Relaxed surfaces of Cu2ZnGeTe2S2 (P1)

Miller indices refer to the conventional cell with roughly a = 5.7 Å, b = 5.7 Å, c = 6.9 Å, alpha = 65.9°, beta = 65.9°, gamma = 90.0°. A slab's termination, or an adsorbate's site, needn't be the most stable one. Unless it was free, the lattice is the bulk crystal's, which may come from another functional.

A (011) slab (6 Cu, 3 Ge, 6 S, 6 Te and 3 Zn atoms), relaxed in r2SCAN with the first 10 atoms held:
24
Lattice="5.6644 0 0 -2.7305 6.2946 0 0 0 28.6243" pbc="T T F"
Cu 0.022 4.998 11.387
Te 1.333 0.733 12.184
Zn 3.052 2.606 12.881
Te 1.357 4.477 13.552
Ge -0.077 0.18 14.304
S 4.218 1.966 14.818
Cu -0.344 3.883 15.4
S -1.409 5.806 16.009
Cu 2.755 1.259 16.441
Te 1.336 3.288 17.237
Te -1.514 4.479 7.107
Te 1.311 1.977 8.334
Zn -0.096 6.088 8.463
Ge 2.843 3.868 9.196
S 1.586 5.695 9.908
Cu -0.254 1.402 10.269
S 4.243 3.248 10.95
Zn 3.064 5.156 17.919
Te 4.09 0.731 18.643
Ge -0.032 2.723 19.374
S -1.38 4.563 19.898
Cu 2.143 0.386 20.206
Cu 2.683 3.378 20.71
S 1.072 2.069 21.233

A (100) slab (6 Cu, 3 Ge, 6 S, 6 Te and 3 Zn atoms), relaxed in r2SCAN with the first 10 atoms held:
24
Lattice="5.6629 0 0 2.8242 6.2466 0 0 0 28.972" pbc="T T F"
Cu 5.42 2.485 11.654
Te 7.118 4.366 12.224
Zn 2.852 0.091 13.151
S 4.292 1.899 13.566
Ge 3.028 3.724 14.203
S 4.249 5.564 14.863
Cu 5.677 1.079 15.19
Te 1.386 3.037 16.106
Cu 5.423 4.963 16.748
Te 4.297 0.597 17.318
Te 1.637 1.961 7.045
S 7.07 5.677 8.447
Zn 6.017 3.64 8.489
Ge 3 1.225 9.048
S 4.207 3.084 9.819
Cu 2.798 4.879 10.035
Te 1.385 0.56 11.017
Zn 2.853 2.577 18.214
S 4.305 4.389 18.677
Ge 2.982 6.177 19.317
S 1.336 1.867 19.938
Cu 5.991 3.925 20.043
Cu 2.893 0.746 20.881
Te 7.439 5.417 21.51

A (010) slab (12 Cu, 6 Ge, 12 S, 12 Te and 6 Zn atoms), relaxed in r2SCAN with the first 20 atoms held:
48
Lattice="6.8554 0 0 -2.3378 10.3891 0 0 0 29.44" pbc="T T F"
S 5.541 5.13 11.793
S 0.945 10.324 11.793
Cu 2.284 1.964 12.19
Cu 4.542 7.159 12.19
Te -0.129 1.557 13.059
Te 2.13 6.752 13.059
Cu 5.718 3.851 13.68
Cu 1.122 9.045 13.68
Te 3.369 3.04 14.295
Te -1.227 8.235 14.295
Ge 2.067 5.143 15.112
Ge 4.325 10.338 15.112
S -0.113 4.566 15.589
S 2.146 9.761 15.589
Zn 3.191 1.243 16.216
Zn -1.406 6.437 16.216
S 0.95 0.946 16.853
S 3.208 6.141 16.853
Cu -0.049 2.975 17.25
Cu 2.209 8.17 17.25
Te 1.789 0.137 7.736
Te 4.319 5.605 7.867
Cu 3.846 1.277 8.187
Cu 1.583 2.213 9.107
Te 1.025 7.162 9.078
Te 5.826 2.162 9.241
Cu 3.479 7.458 9.32
Ge 4.419 4.25 9.969
Ge -0.2 9.247 10.019
S 2.285 3.608 10.638
S 4.484 8.824 10.672
Zn 5.473 0.305 11.101
Zn 0.892 5.494 11.066
Te 4.388 2.621 18.105
Te -0.208 7.781 18.098
Cu 3.417 4.931 18.808
Cu -1.158 10.08 18.783
Te 3.31 9.301 19.324
Te 1.04 4.081 19.362
Ge -0.365 6.157 20.124
Ge 4.405 1.061 20.182
S 2.194 0.551 20.668
S 4.407 5.581 20.764
Zn 2.871 7.256 20.798
Zn 0.505 2.145 20.944
Cu 0.197 8.984 21.445
S 0.843 6.997 21.896
S 5.441 1.745 21.995

A (101) slab (6 Cu, 3 Ge, 6 S, 6 Te and 3 Zn atoms), relaxed in r2SCAN with the first 8 atoms held:
24
Lattice="5.6629 0 0 2.821 6.3367 0 0 0 28.4465" pbc="T T F"
Te 4.276 4.37 12.151
Ge 5.849 2.397 12.813
Te 4.207 0.459 13.392
Zn 2.834 4.798 14.288
S 1.407 2.962 14.684
Cu 2.581 1.089 15.323
S 4.274 5.54 15.989
Cu 5.659 3.746 16.295
Te 1.948 0.923 7.261
Te 3.904 3.025 8.149
Ge 5.388 5.298 8.857
Zn 5.694 1.361 9.106
S 7.403 5.692 9.748
Cu 2.637 3.632 10.301
S 1.44 1.841 10.965
Cu 5.725 6.324 11.194
Te 4.238 1.773 17.13
Ge 2.946 6.12 17.803
Te 6.998 4.191 18.499
Zn 2.961 2.251 19.411
S 1.451 0.341 19.603
Cu 4.961 4.583 20.107
Cu 5.624 1.574 20.531
S 4.119 2.895 21.235
